Relaxed crystal structures

CoFeN2 (P-4m2), relaxed in r2SCAN:
{"group": "P-4m2", "cell": {"a": 3.042, "c": 4.429}, "sites": [["Fe", "1a", 0, 0, 0], ["Co", "1c", 0.5, 0.5, 0.5], ["N", "2g", 0, 0.5, 0.2514]]}

CoFe2S4 (Imma), relaxed in r2SCAN:
{"group": "Imma", "cell": {"a": 6.815, "b": 6.895, "c": 9.75}, "sites": [["Fe", "4e", 0, 0.25, 0.873], ["Fe", "4c", 0.25, 0.25, 0.25], ["Co", "4b", 0, 0, 0.5], ["S", "8h", 0, 0.4943, 0.2615], ["S", "8i", 0.2763, 0.25, 0.0056]]}

CoFe3S4 (P-42m), relaxed in r2SCAN:
{"group": "P-42m", "cell": {"a": 5.39, "c": 5.267}, "sites": [["Co", "1a", 0, 0, 0], ["Fe", "1d", 0.5, 0.5, 0], ["Fe", "2e", 0.5, 0, 0], ["S", "4n", 0.2476, 0.2476, 0.2386]]}

CoFe3S4 (I-42m), relaxed in r2SCAN:
{"group": "I-42m", "cell": {"a": 5.214, "c": 10.926}, "sites": [["Co", "2a", 0, 0, 0], ["Fe", "2b", 0, 0, 0.5], ["Fe", "4d", 0, 0.5, 0.25], ["S", "8i", 0.2471, 0.2471, 0.1236]]}

CoFe2S4 (Fd-3m), relaxed in r2SCAN:
{"group": "Fd-3m", "origin": 2, "cell": {"a": 9.809}, "sites": [["Co", "8a", 0.125, 0.125, 0.125], ["Fe", "16d", 0.5, 0.5, 0.5], ["S", "32e", 0.2537, 0.2537, 0.2537]]}

Co2Fe5S8 (P-42m), relaxed in r2SCAN:
{"group": "P-42m", "cell": {"a": 5.243, "c": 10.484}, "sites": [["Fe", "1d", 0.5, 0.5, 0], ["Fe", "4m", 0, 0.5, 0.2451], ["Co", "1c", 0, 0, 0.5], ["Co", "1b", 0.5, 0.5, 0.5], ["S", "4n", 0.249, 0.249, 0.1237], ["S", "4n", 0.2492, 0.2492, 0.6239]]}

Ti4Fe3Co (Im-3m), relaxed in r2SCAN:
{"group": "Im-3m", "cell": {"a": 5.934}, "sites": [["Co", "2a", 0, 0, 0], ["Fe", "6b", 0, 0.5, 0.5], ["Ti", "8c", 0.25, 0.25, 0.25]]}

Hf2FeCo (Fm-3m), relaxed in r2SCAN:
{"group": "Fm-3m", "cell": {"a": 6.307}, "sites": [["Fe", "4a", 0, 0, 0], ["Co", "4b", 0.5, 0.5, 0.5], ["Hf", "8c", 0.25, 0.25, 0.25]]}

FeCoP2 (P21/c), relaxed in r2SCAN:
{"group": "P2_1/n", "cell": {"a": 6.399, "b": 5.576, "c": 4.998, "beta": 90.08}, "sites": [["Fe", "4e", 0.1326, 0.2035, -0.0015], ["Co", "4e", 0.6151, 0.2013, -0.0025], ["P", "4e", 0.1268, 0.5799, 0.1811], ["P", "4e", 0.6254, 0.576, 0.1983]]}

FeCoP2 (P21/m), relaxed in r2SCAN:
{"group": "P2_1/m", "cell": {"a": 4.986, "b": 3.214, "c": 5.582, "beta": 89.87}, "sites": [["Fe", "2e", -0.0018, 0.25, 0.202], ["Co", "2e", 0.4978, 0.25, 0.2963], ["P", "2e", 0.183, 0.25, 0.576], ["P", "2e", 0.6971, 0.25, 0.9206]]}
